Relaxed structures from a DFT study of the gas-phase abstraction VOCl3 + SiH3 → VOCl2 + SiH3Cl

They can include metastable forms and fragments. Learned potentials proposed many of the starting structures.

The products' complex (3 Cl, 3 H, 1 O, 1 Si and 1 V atoms, doublet), relaxed in ωB97X-D3(BJ):
9
pbc="F F F"
V 0.129 -1.742 -0.421
Cl -0.086 -3.552 0.801
Cl 2.063 -0.66 -0.53
Cl -0.936 -0.159 1.068
O -0.754 -1.619 -1.683
Si -0.183 1.668 0.287
H -1.205 2.641 0.726
H 1.119 1.907 0.927
H -0.147 1.515 -1.175
